Relaxed surfaces of ThCu3 (Pmmn)

Miller indices refer to the conventional cell with roughly a = 6.0 Å, b = 4.2 Å, c = 5.6 Å. A slab's termination, or an adsorbate's site, needn't be the most stable one. Unless it was free, the lattice is the bulk crystal's, which may come from another functional.

A (001) slab (12 Cu and 4 Th atoms), relaxed in r2SCAN:
16
Lattice="4.1937 0 0 0 5.9627 0 0 0 25.4173" pbc="T T F"
Th 1.048 4.472 8.312
Cu 1.048 1.491 8.515
Cu 3.145 0.328 9.076
Cu 3.145 2.653 9.076
Cu 1.048 0.158 10.644
Cu 1.048 2.824 10.644
Cu 3.145 4.472 10.707
Th 3.145 1.491 12.234
Th 1.048 4.472 13.184
Cu 1.048 1.491 14.71
Cu 3.145 3.139 14.773
Cu 3.145 5.805 14.773
Cu 1.048 3.31 16.341
Cu 1.048 5.634 16.341
Cu 3.145 4.472 16.902
Th 3.145 1.491 17.105

A (001) slab with F added as an adsorbate (24 Cu, 1 F and 8 Th atoms), relaxed in r2SCAN with the first 16 atoms held:
33
Lattice="4.1937 5.9627 0 -4.1937 5.9627 0 0 0 25.4173" pbc="T T F"
Th -3.145 4.472 7.062
Th 1.048 4.472 7.062
Cu 1.048 1.491 7.265
Cu 1.048 7.453 7.265
Cu -1.048 2.653 7.826
Cu -1.048 6.291 7.826
Cu 3.145 6.291 7.826
Cu -1.048 8.616 7.826
Cu 1.048 2.824 9.394
Cu -3.145 6.12 9.394
Cu 1.048 6.12 9.394
Cu 1.048 8.787 9.394
Cu -1.048 4.472 9.457
Cu 3.145 4.472 9.457
Th -1.048 1.491 10.984
Th -1.048 7.453 10.984
Th 1.048 4.49 11.951
Th 1.048 10.416 11.954
Cu -3.145 7.451 13.422
Cu 1.048 7.452 13.473
Cu -1.011 3.043 13.551
Cu -1.084 5.899 13.551
Cu 3.181 5.899 13.551
Cu -1.086 9.006 13.551
Cu 1.048 5.5 14.933
Cu 1.048 9.402 14.933
Cu 1.048 3.159 15.192
Cu -3.145 5.78 15.193
Cu -1.048 4.469 15.58
Cu -1.049 10.432 15.58
Th -0.844 7.45 16.044
Th 2.941 7.45 16.044
F 1.048 7.449 17.469
